Relaxed structures from a DFT study of Al on Ni's site at the 1/2⟨110⟩ edge dislocation in Ni (Fm-3m)

They can include metastable forms and reference structures, such as a clean host or a free molecule. Learned potentials proposed many of the starting structures, and made any amorphous part.

The defect in the dipole's cell (AlNi743, net moment 476.1 μB), relaxed in RPBE with the first 504 atoms held:
744
Lattice="39.1815 0 0 0.065 24.6281 2.177 0 0 8.7077" pbc="T T T"
Ni 5.108 1.244 0.644
Ni 7.734 1.296 0.631
Ni 10.379 1.299 0.629
Ni 13.014 1.258 0.639
Ni 28.683 6.847 0.636
Ni 23.668 6.92 0.636
Ni 26.174 6.865 0.636
Ni 31.193 6.863 0.636
Ni 33.701 6.915 0.635
Ni 21.172 7.009 0.636
Ni 36.202 7.001 0.634
Ni 18.698 7.128 0.649
Ni 38.684 7.111 0.64
Ni 31.269 0.728 0.726
Ni 33.866 0.796 0.716
Ni 36.464 0.9 0.699
Ni 18.248 1.038 0.679
Ni 39.068 1.021 0.682
Ni 2.495 1.144 0.663
Ni 15.633 1.165 0.658
Ni 1.95 7.242 0.672
Ni 16.267 7.271 0.694
Ni 4.35 7.377 0.751
Ni 13.881 7.39 0.792
Ni 6.726 7.414 0.866
Ni 9.112 7.386 0.933
Ni 11.504 7.396 0.901
Ni 17.029 3.124 1.344
Ni 3.725 3.226 1.322
Ni 14.4 3.247 1.309
Ni 6.372 3.305 1.284
Ni 9.052 3.316 1.261
Ni 11.738 3.307 1.273
Ni 24.807 2.797 1.403
Ni 27.382 2.752 1.409
Ni 29.956 2.751 1.409
Ni 32.53 2.794 1.404
Ni 22.227 2.881 1.39
Ni 35.106 2.874 1.392
Ni 19.637 2.994 1.37
Ni 37.691 2.981 1.375
Ni 1.107 3.103 1.352
Ni 29.931 8.911 1.356
Ni 32.411 8.943 1.363
Ni 34.887 9.013 1.372
Ni 37.35 9.117 1.386
Ni 0.614 9.246 1.412
Ni 17.6 9.268 1.424
Ni 34.765 15.207 1.408
Ni 3.046 9.382 1.454
Ni 15.171 9.404 1.471
Ni 5.475 9.473 1.51
Ni 12.743 9.474 1.529
Ni 37.196 15.342 1.452
Ni 0.458 15.472 1.48
Ni 2.919 15.581 1.495
Ni 5.393 15.655 1.505
Ni 7.874 15.692 1.512
Ni 10.355 15.694 1.513
Ni 12.835 15.663 1.506
Ni 7.901 9.487 1.557
Ni 10.321 9.48 1.565
Ni 7.706 5.32 1.839
Ni 10.4 5.315 1.826
Ni 4.979 5.29 1.928
Ni 13.115 5.297 1.888
Ni 18.449 5.08 2.047
Ni 2.304 5.186 2.016
Ni 15.824 5.208 1.991
Ni 26.131 4.813 2.101
Ni 28.675 4.793 2.104
Ni 31.219 4.811 2.102
Ni 23.583 4.872 2.093
Ni 33.765 4.868 2.095
Ni 21.026 4.964 2.076
Ni 36.318 4.956 2.081
Ni 38.884 5.065 2.058
Ni 33.618 11.035 2.101
Ni 36.073 11.129 2.122
Ni 38.519 11.255 2.146
Ni 6.521 23.87 2.143
Ni 9.123 23.899 2.14
Ni 11.729 23.88 2.143
Ni 1.777 11.389 2.175
Ni 4.22 11.498 2.208
Ni 13.998 11.509 2.219
Ni 6.668 11.551 2.242
Ni 35.863 17.345 2.189
Ni 38.304 17.478 2.225
Ni 1.602 17.592 2.234
Ni 4.101 17.68 2.233
Ni 6.608 17.737 2.232
Ni 11.627 17.743 2.233
Ni 9.118 17.758 2.233
Ni 32.679 23.351 2.227
Ni 35.293 23.446 2.207
Ni 37.903 23.568 2.189
Ni 1.325 23.69 2.171
Ni 3.924 23.797 2.155
Ni 14.329 23.814 2.152
Ni 9.111 11.559 2.261
Ni 11.552 11.55 2.251
Ni 1.19 1.083 2.85
Ni 16.941 1.103 2.846
Ni 3.801 1.199 2.83
Ni 14.324 1.217 2.825
Ni 6.419 1.277 2.813
Ni 9.055 1.302 2.806
Ni 11.7 1.285 2.81
Ni 29.938 6.85 2.813
Ni 24.92 6.888 2.813
Ni 27.428 6.852 2.813
Ni 32.447 6.885 2.813
Ni 22.418 6.961 2.812
Ni 34.953 6.954 2.812
Ni 19.931 7.065 2.817
Ni 37.446 7.053 2.812
Ni 0.732 7.174 2.829
Ni 17.476 7.196 2.843
Ni 34.812 13.142 2.85
Ni 29.968 0.711 2.905
Ni 32.568 0.757 2.899
Ni 35.164 0.845 2.885
Ni 37.765 0.959 2.868
Ni 3.156 7.313 2.882
Ni 15.07 7.342 2.914
Ni 37.253 13.266 2.881
Ni 0.512 13.399 2.909
Ni 2.961 13.516 2.931
Ni 5.305 19.762 2.947
Ni 7.85 19.805 2.942
Ni 10.393 19.809 2.942
Ni 12.938 19.773 2.947
Ni 5.539 7.412 2.986
Ni 12.693 7.405 3.028
Ni 5.42 13.593 2.951
Ni 7.882 13.627 2.967
Ni 10.342 13.628 2.97
Ni 12.802 13.6 2.956
Ni 36.792 19.465 3.01
Ni 0.195 19.583 2.977
Ni 2.755 19.685 2.958
Ni 7.917 7.398 3.088
Ni 10.31 7.385 3.107
Ni 34.149 19.347 3.078
Ni 7.709 3.316 3.446
Ni 10.396 3.313 3.439
Ni 38.988 3.041 3.541
Ni 18.335 3.058 3.535
Ni 2.413 3.166 3.515
Ni 15.718 3.189 3.505
Ni 5.044 3.275 3.48
Ni 13.074 3.287 3.467
Ni 31.171 8.923 3.536
Ni 33.65 8.973 3.544
Ni 28.669 2.746 3.586
Ni 23.518 2.835 3.574
Ni 26.095 2.769 3.584
Ni 31.243 2.767 3.585
Ni 33.817 2.83 3.576
Ni 20.934 2.935 3.558
Ni 36.397 2.925 3.561
Ni 36.121 9.061 3.555
Ni 38.576 9.179 3.574
Ni 1.832 9.315 3.608
Ni 16.385 9.34 3.623
Ni 35.98 15.273 3.609
Ni 38.416 15.409 3.645
Ni 3.975 21.765 3.647
Ni 6.55 21.832 3.638
Ni 11.697 21.841 3.638
Ni 14.274 21.78 3.647
Ni 9.123 21.859 3.636
Ni 4.26 9.437 3.658
Ni 13.957 9.45 3.677
Ni 6.689 9.487 3.714
Ni 9.111 9.482 3.743
Ni 11.531 9.481 3.729
Ni 1.686 15.53 3.666
Ni 4.155 15.623 3.677
Ni 6.633 15.678 3.686
Ni 9.115 15.697 3.69
Ni 11.595 15.683 3.687
Ni 35.373 21.423 3.711
Ni 37.983 21.548 3.684
Ni 1.394 21.666 3.663
Ni 9.055 5.318 4.001
Ni 11.751 5.312 4.023
Ni 6.346 5.315 4.052
Ni 14.48 5.262 4.12
Ni 19.742 5.019 4.241
Ni 37.598 5.008 4.248
Ni 0.997 5.125 4.218
Ni 17.145 5.144 4.201
Ni 3.63 5.245 4.156
Ni 24.858 4.838 4.275
Ni 27.404 4.798 4.28
Ni 29.947 4.797 4.28
Ni 32.491 4.835 4.277
Ni 22.306 4.915 4.263
Ni 35.04 4.909 4.266
Ni 32.387 11.005 4.269
Ni 34.847 11.077 4.288
Ni 37.297 11.19 4.31
Ni 0.557 11.322 4.337
Ni 34.66 17.274 4.329
Ni 2.625 23.747 4.339
Ni 5.222 23.839 4.325
Ni 15.63 23.765 4.337
Ni 7.821 23.89 4.318
Ni 10.426 23.895 4.318
Ni 13.029 23.852 4.323
Ni 2.998 11.449 4.368
Ni 5.444 11.532 4.402
Ni 12.774 11.536 4.413
Ni 15.22 11.467 4.377
Ni 7.89 11.559 4.431
Ni 10.331 11.557 4.436
Ni 37.078 17.414 4.389
Ni 0.359 17.538 4.409
Ni 2.849 17.64 4.411
Ni 5.354 17.713 4.409
Ni 12.881 17.723 4.41
Ni 7.863 17.752 4.409
Ni 10.373 17.755 4.41
Ni 33.986 23.393 4.394
Ni 36.598 23.506 4.375
Ni 39.206 23.63 4.357
Ni 18.248 1.038 5.032
Ni 39.068 1.021 5.036
Ni 2.495 1.144 5.017
Ni 5.109 1.244 4.998
Ni 15.633 1.165 5.012
Ni 7.734 1.296 4.985
Ni 10.379 1.299 4.983
Ni 13.014 1.258 4.993
Ni 28.683 6.847 4.99
Ni 23.668 6.92 4.989
Ni 26.174 6.865 4.99
Ni 31.193 6.863 4.99
Ni 33.701 6.915 4.989
Ni 21.172 7.009 4.99
Ni 36.202 7.001 4.988
Ni 18.698 7.128 5.003
Ni 38.684 7.111 4.994
Ni 1.95 7.242 5.026
Ni 16.267 7.271 5.048
Ni 33.589 13.097 5.01
Ni 36.033 13.2 5.043
Ni 31.269 0.728 5.08
Ni 33.866 0.796 5.069
Ni 36.464 0.9 5.053
Ni 4.35 7.376 5.105
Ni 13.881 7.39 5.146
Ni 38.473 13.333 5.073
Ni 1.735 13.461 5.097
Ni 4.189 13.56 5.118
Ni 6.651 13.615 5.137
Ni 9.112 13.63 5.148
Ni 11.572 13.618 5.142
Ni 14.032 13.571 5.123
Ni 1.477 19.636 5.143
Ni 4.031 19.727 5.128
Ni 6.578 19.788 5.12
Ni 9.122 19.812 5.119
Ni 11.665 19.796 5.121
Ni 6.726 7.414 5.22
Ni 35.48 19.403 5.214
Ni 38.089 19.525 5.168
Ni 9.112 7.386 5.287
Ni 11.504 7.395 5.255
Ni 6.372 3.305 5.638
Ni 9.051 3.316 5.615
Ni 11.738 3.307 5.626
Ni 22.227 2.881 5.744
Ni 35.106 2.874 5.746
Ni 19.637 2.994 5.724
Ni 37.691 2.981 5.728
Ni 1.107 3.103 5.706
Ni 17.029 3.124 5.698
Ni 3.725 3.226 5.675
Ni 14.4 3.247 5.663
Ni 29.931 8.911 5.71
Ni 32.411 8.943 5.716
Ni 34.887 9.013 5.726
Ni 37.35 9.117 5.739
Ni 24.807 2.797 5.757
Ni 27.382 2.752 5.762
Ni 29.956 2.751 5.763
Ni 32.53 2.794 5.758
Ni 0.614 9.246 5.765
Ni 17.6 9.268 5.778
Ni 3.046 9.382 5.808
Ni 15.171 9.404 5.825
Ni 34.765 15.207 5.761
Ni 37.196 15.342 5.806
Ni 0.458 15.472 5.834
Ni 2.919 15.581 5.849
Ni 0.1 21.609 5.85
Ni 2.686 21.719 5.832
Ni 5.263 21.803 5.819
Ni 12.985 21.815 5.818
Ni 7.837 21.851 5.813
Ni 10.41 21.855 5.814
Ni 5.475 9.473 5.864
Ni 7.901 9.487 5.911
Ni 10.321 9.48 5.919
Ni 12.743 9.474 5.883
Ni 5.393 15.655 5.858
Ni 7.874 15.692 5.866
Ni 10.355 15.694 5.867
Ni 12.835 15.663 5.86
Ni 34.06 21.365 5.905
Ni 36.681 21.485 5.874
Ni 7.706 5.32 6.193
Ni 10.4 5.315 6.18
Ni 13.115 5.297 6.241
Ni 15.824 5.208 6.345
Ni 4.98 5.29 6.282
Ni 23.583 4.872 6.447
Ni 33.765 4.868 6.449
Ni 21.026 4.964 6.43
Ni 36.318 4.956 6.435
Ni 18.449 5.08 6.401
Ni 38.884 5.065 6.412
Ni 2.304 5.186 6.37
Ni 26.131 4.813 6.455
Ni 28.675 4.793 6.458
Ni 31.219 4.811 6.456
Ni 33.618 11.035 6.455
Ni 36.073 11.129 6.476
Ni 38.519 11.255 6.5
Ni 1.777 11.389 6.529
Ni 35.863 17.345 6.543
Ni 37.903 23.568 6.542
Ni 1.325 23.69 6.525
Ni 3.924 23.797 6.508
Ni 14.329 23.814 6.506
Ni 6.521 23.87 6.497
Ni 9.123 23.899 6.494
Ni 11.729 23.88 6.496
Ni 4.22 11.498 6.562
Ni 13.998 11.509 6.572
Ni 6.668 11.551 6.596
Ni 9.111 11.559 6.614
Ni 11.552 11.55 6.605
Ni 38.304 17.478 6.579
Ni 1.602 17.592 6.588
Ni 4.101 17.68 6.587
Ni 6.608 17.737 6.586
Ni 11.627 17.743 6.587
Ni 9.118 17.758 6.587
Ni 32.679 23.351 6.581
Ni 35.293 23.446 6.561
Ni 35.164 0.845 7.239
Ni 37.765 0.959 7.222
Ni 1.19 1.083 7.204
Ni 16.941 1.103 7.2
Ni 3.801 1.199 7.184
Ni 14.324 1.217 7.179
Ni 6.419 1.277 7.167
Ni 9.056 1.302 7.16
Ni 11.699 1.285 7.164
Ni 29.938 6.85 7.167
Ni 24.92 6.888 7.167
Ni 27.428 6.852 7.167
Ni 32.447 6.885 7.167
Ni 22.418 6.961 7.166
Ni 34.953 6.954 7.166
Ni 19.931 7.065 7.171
Ni 37.446 7.053 7.167
Ni 0.732 7.174 7.183
Ni 17.476 7.196 7.197
Ni 3.156 7.313 7.236
Ni 34.812 13.142 7.204
Ni 37.253 13.266 7.235
Ni 29.968 0.711 7.259
Ni 32.568 0.757 7.253
Ni 15.07 7.342 7.268
Ni 5.539 7.412 7.34
Ni 0.512 13.399 7.263
Ni 2.961 13.516 7.285
Ni 5.42 13.593 7.305
Ni 7.882 13.627 7.321
Ni 10.342 13.628 7.324
Ni 12.802 13.6 7.31
Ni 0.195 19.583 7.331
Ni 2.755 19.685 7.312
Ni 5.305 19.762 7.3
Ni 7.85 19.805 7.296
Ni 10.393 19.809 7.296
Ni 12.938 19.773 7.301
Ni 7.917 7.398 7.442
Ni 12.694 7.405 7.382
Ni 34.149 19.347 7.432
Ni 36.792 19.465 7.364
Ni 10.31 7.385 7.461
Ni 5.044 3.275 7.834
Ni 7.709 3.316 7.8
Ni 10.396 3.314 7.793
Ni 13.074 3.287 7.821
Ni 28.669 2.746 7.94
Ni 23.518 2.835 7.928
Ni 26.095 2.769 7.938
Ni 31.243 2.767 7.939
Ni 33.817 2.83 7.93
Ni 20.934 2.935 7.912
Ni 36.397 2.925 7.915
Ni 38.988 3.041 7.895
Ni 18.335 3.058 7.889
Ni 2.413 3.167 7.869
Ni 15.718 3.19 7.859
Ni 31.171 8.923 7.89
Ni 33.65 8.973 7.898
Ni 36.121 9.061 7.909
Ni 38.576 9.179 7.928
Ni 1.832 9.315 7.962
Ni 16.385 9.34 7.977
Ni 4.26 9.437 8.012
Ni 13.957 9.45 8.031
Ni 35.98 15.273 7.963
Ni 38.416 15.409 7.999
Ni 1.686 15.53 8.02
Ni 4.155 15.623 8.031
Ni 6.633 15.678 8.04
Ni 9.115 15.697 8.045
Ni 11.595 15.683 8.042
Ni 37.984 21.548 8.038
Ni 1.394 21.666 8.017
Ni 3.975 21.765 8.001
Ni 6.55 21.832 7.992
Ni 11.697 21.841 7.992
Ni 14.274 21.78 8.001
Ni 9.123 21.859 7.99
Ni 6.689 9.487 8.068
Ni 9.111 9.482 8.098
Ni 11.531 9.481 8.083
Ni 35.373 21.423 8.065
Ni 6.346 5.315 8.406
Ni 9.054 5.318 8.355
Ni 11.751 5.312 8.377
Ni 3.63 5.245 8.51
Ni 14.48 5.262 8.474
Ni 24.858 4.838 8.629
Ni 27.404 4.798 8.634
Ni 29.947 4.797 8.635
Ni 32.491 4.835 8.631
Ni 22.306 4.915 8.617
Ni 35.04 4.909 8.62
Ni 19.742 5.019 8.595
Ni 37.598 5.008 8.602
Ni 0.997 5.125 8.572
Ni 17.145 5.144 8.556
Ni 32.387 11.005 8.623
Ni 34.847 11.077 8.642
Ni 37.297 11.19 8.664
Ni 0.557 11.322 8.691
Ni 2.998 11.449 8.722
Ni 15.22 11.467 8.731
Ni 34.66 17.274 8.683
Ni 37.078 17.414 8.743
Ni 33.986 23.393 8.749
Ni 36.598 23.506 8.729
Ni 39.206 23.63 8.711
Ni 2.625 23.747 8.694
Ni 5.222 23.839 8.679
Ni 15.63 23.765 8.691
Ni 7.821 23.89 8.672
Ni 10.426 23.895 8.672
Ni 13.029 23.852 8.677
Ni 5.444 11.532 8.757
Ni 12.774 11.536 8.767
Ni 7.89 11.559 8.785
Ni 10.331 11.557 8.79
Ni 0.359 17.538 8.763
Ni 2.85 17.64 8.765
Ni 5.354 17.713 8.763
Ni 12.881 17.723 8.764
Ni 7.863 17.752 8.763
Ni 10.373 17.755 8.764
Ni 33.589 13.097 9.364
Ni 36.033 13.2 9.397
Ni 38.473 13.333 9.427
Ni 1.735 13.461 9.452
Ni 4.189 13.56 9.472
Ni 6.651 13.615 9.491
Ni 9.112 13.63 9.502
Ni 11.572 13.618 9.496
Ni 14.032 13.571 9.477
Ni 38.089 19.525 9.522
Ni 1.477 19.636 9.497
Ni 4.031 19.727 9.482
Ni 6.578 19.788 9.475
Ni 9.121 19.812 9.473
Ni 11.665 19.796 9.475
Ni 35.48 19.403 9.569
Ni 36.681 21.485 10.228
Ni 0.1 21.609 10.204
Ni 2.686 21.719 10.186
Ni 5.263 21.803 10.173
Ni 12.985 21.815 10.173
Ni 7.837 21.851 10.168
Ni 10.41 21.855 10.168
Ni 34.06 21.365 10.259
Ni 26.061 0.733 0.726
Ni 28.666 0.708 0.729
Ni 23.459 0.803 0.715
Ni 20.857 0.911 0.698
Ni 25.07 15.128 1.342
Ni 24.97 8.947 1.364
Ni 27.449 8.912 1.356
Ni 22.498 9.02 1.375
Ni 20.04 9.129 1.393
Ni 32.336 15.127 1.351
Ni 22.631 15.2 1.401
Ni 20.207 15.351 1.449
Ni 17.765 15.487 1.478
Ni 15.306 15.595 1.495
Ni 28.711 17.221 1.932
Ni 26.317 17.21 1.973
Ni 31.092 17.194 1.987
Ni 23.775 11.042 2.103
Ni 26.235 10.989 2.083
Ni 28.694 10.975 2.074
Ni 31.156 10.986 2.083
Ni 21.322 11.136 2.126
Al 23.927 17.242 2.086
Ni 33.467 17.216 2.102
Ni 18.879 11.272 2.151
Ni 16.441 11.409 2.183
Ni 21.531 17.348 2.188
Ni 19.095 17.492 2.224
Ni 16.629 17.608 2.234
Ni 14.134 17.693 2.233
Ni 27.409 23.314 2.24
Ni 30.051 23.308 2.239
Ni 24.773 23.359 2.228
Ni 22.155 23.456 2.208
Ni 19.541 23.581 2.188
Ni 16.931 23.709 2.169
Ni 29.918 13.046 2.788
Ni 25.033 13.073 2.814
Ni 27.477 13.051 2.787
Ni 32.365 13.067 2.815
Ni 27.363 0.714 2.905
Ni 24.76 0.762 2.899
Ni 22.159 0.853 2.885
Ni 19.554 0.973 2.866
Ni 22.588 13.147 2.85
Ni 20.149 13.278 2.881
Ni 17.709 13.416 2.911
Ni 15.26 13.531 2.935
Ni 20.643 19.477 3.021
Ni 18.051 19.6 2.982
Ni 15.488 19.702 2.959
Ni 23.301 19.375 3.113
Ni 26.021 19.3 3.191
Ni 28.724 19.288 3.22
Ni 31.427 19.287 3.181
Ni 26.209 8.925 3.536
Ni 28.69 8.908 3.532
Ni 23.733 8.979 3.546
Ni 26.277 15.13 3.495
Ni 28.7 15.125 3.476
Ni 31.121 15.117 3.501
Ni 21.267 9.07 3.56
Ni 18.818 9.197 3.583
Ni 23.851 15.155 3.56
Ni 33.55 15.156 3.557
Ni 21.426 15.281 3.606
Ni 18.99 15.424 3.642
Ni 16.539 15.546 3.665
Ni 14.072 15.634 3.678
Ni 32.739 21.32 3.747
Ni 22.06 21.441 3.717
Ni 19.452 21.562 3.687
Ni 16.857 21.684 3.664
Ni 24.715 21.335 3.753
Ni 27.387 21.295 3.782
Ni 30.071 21.288 3.779
Ni 27.506 17.22 4.118
Ni 29.901 17.211 4.126
Ni 25.125 17.201 4.215
Ni 32.28 17.189 4.22
Ni 25.005 11.009 4.269
Ni 27.465 10.98 4.253
Ni 29.925 10.977 4.253
Ni 22.547 11.083 4.291
Ni 20.099 11.203 4.315
Ni 17.66 11.342 4.343
Ni 22.733 17.279 4.335
Ni 20.326 17.426 4.386
Ni 17.869 17.554 4.409
Ni 15.382 17.655 4.411
Ni 26.089 23.329 4.412
Ni 28.73 23.304 4.418
Ni 31.368 23.322 4.411
Ni 23.463 23.402 4.396
Ni 20.845 23.518 4.377
Ni 18.234 23.647 4.356
Ni 28.698 13.047 4.96
Ni 23.81 13.096 5.015
Ni 26.255 13.058 4.974
Ni 31.141 13.051 4.976
Ni 21.368 13.21 5.043
Ni 26.06 0.732 5.079
Ni 28.666 0.706 5.082
Ni 23.459 0.803 5.069
Ni 20.858 0.91 5.052
Ni 18.929 13.348 5.073
Ni 16.486 13.478 5.1
Ni 14.212 19.742 5.129
Ni 16.767 19.654 5.146
Ni 21.957 19.414 5.23
Ni 19.342 19.54 5.176
Ni 24.66 19.316 5.325
Ni 32.793 19.306 5.308
Ni 27.38 19.291 5.39
Ni 30.07 19.285 5.388
Ni 24.971 8.947 5.718
Ni 27.449 8.913 5.71
Ni 22.498 9.019 5.729
Ni 20.04 9.131 5.746
Ni 25.067 15.135 5.703
Ni 27.491 15.125 5.657
Ni 29.91 15.119 5.66
Ni 32.336 15.127 5.704
Ni 22.638 15.213 5.761
Ni 20.208 15.352 5.803
Ni 17.766 15.488 5.833
Ni 15.307 15.595 5.849
Ni 15.564 21.736 5.832
Ni 26.045 21.304 5.944
Ni 31.409 21.296 5.943
Ni 23.384 21.371 5.908
Ni 20.756 21.497 5.88
Ni 18.153 21.625 5.852
Ni 28.728 21.29 5.962
Ni 26.319 17.207 6.332
Ni 28.706 17.221 6.285
Ni 31.093 17.194 6.341
Ni 26.235 10.991 6.436
Ni 28.695 10.974 6.428
Ni 31.156 10.986 6.437
Ni 23.933 17.223 6.44
Ni 23.775 11.04 6.458
Ni 21.322 11.139 6.479
Ni 18.879 11.271 6.505
Ni 16.441 11.409 6.536
Ni 33.468 17.216 6.456
Ni 21.533 17.35 6.535
Ni 19.539 23.582 6.544
Ni 16.931 23.709 6.523
Ni 19.102 17.492 6.579
Ni 16.629 17.608 6.588
Ni 14.133 17.693 6.587
Ni 27.406 23.31 6.593
Ni 30.051 23.307 6.593
Ni 24.773 23.357 6.581
Ni 22.155 23.454 6.563
Ni 27.479 13.049 7.14
Ni 29.919 13.046 7.142
Ni 22.159 0.853 7.238
Ni 19.554 0.973 7.219
Ni 22.587 13.148 7.206
Ni 25.034 13.073 7.17
Ni 32.365 13.067 7.169
Ni 20.147 13.276 7.235
Ni 27.363 0.714 7.258
Ni 24.76 0.762 7.252
Ni 17.708 13.416 7.264
Ni 15.26 13.531 7.288
Ni 18.052 19.599 7.336
Ni 15.489 19.701 7.313
Ni 23.306 19.354 7.447
Ni 20.646 19.475 7.377
Ni 26.028 19.298 7.54
Ni 31.426 19.287 7.535
Ni 28.723 19.288 7.575
Ni 28.701 15.124 7.831
Ni 26.209 8.925 7.89
Ni 28.69 8.908 7.886
Ni 23.733 8.978 7.9
Ni 21.267 9.07 7.913
Ni 18.818 9.197 7.937
Ni 26.282 15.123 7.852
Ni 31.122 15.117 7.855
Ni 23.853 15.164 7.908
Ni 33.551 15.156 7.91
Ni 21.421 15.276 7.961
Ni 18.989 15.423 7.997
Ni 16.539 15.546 8.019
Ni 14.072 15.634 8.032
Ni 19.454 21.561 8.042
Ni 16.857 21.683 8.018
Ni 24.71 21.334 8.101
Ni 27.384 21.295 8.135
Ni 30.07 21.289 8.133
Ni 32.739 21.32 8.101
Ni 22.073 21.428 8.072
Ni 25.127 17.205 8.543
Ni 27.507 17.218 8.473
Ni 29.902 17.211 8.478
Ni 25.004 11.008 8.623
Ni 27.465 10.978 8.607
Ni 29.925 10.977 8.607
Ni 22.547 11.082 8.645
Ni 32.281 17.189 8.574
Ni 20.098 11.2 8.668
Ni 17.659 11.342 8.697
Ni 22.739 17.271 8.658
Ni 20.33 17.421 8.741
Ni 20.847 23.515 8.729
Ni 18.235 23.646 8.71
Ni 17.87 17.553 8.761
Ni 15.383 17.655 8.764
Ni 26.088 23.329 8.766
Ni 28.729 23.304 8.771
Ni 31.367 23.322 8.765
Ni 23.463 23.401 8.75
Ni 26.26 13.049 9.327
Ni 28.699 13.046 9.314
Ni 31.141 13.051 9.33
Ni 23.81 13.103 9.364
Ni 21.362 13.196 9.394
Ni 18.927 13.347 9.427
Ni 16.485 13.478 9.454
Ni 19.345 19.537 9.53
Ni 14.213 19.742 9.483
Ni 16.769 19.653 9.5
Ni 21.972 19.405 9.585
Ni 24.69 19.333 9.672
Ni 27.38 19.294 9.745
Ni 30.07 19.286 9.741
Ni 32.793 19.306 9.662
Ni 27.492 15.124 10.012
Ni 29.912 15.118 10.014
Ni 20.762 21.493 10.231
Ni 18.154 21.624 10.205
Ni 15.564 21.736 10.185
Ni 26.051 21.313 10.305
Ni 28.729 21.292 10.316
Ni 31.409 21.296 10.296
Ni 23.39 21.372 10.266
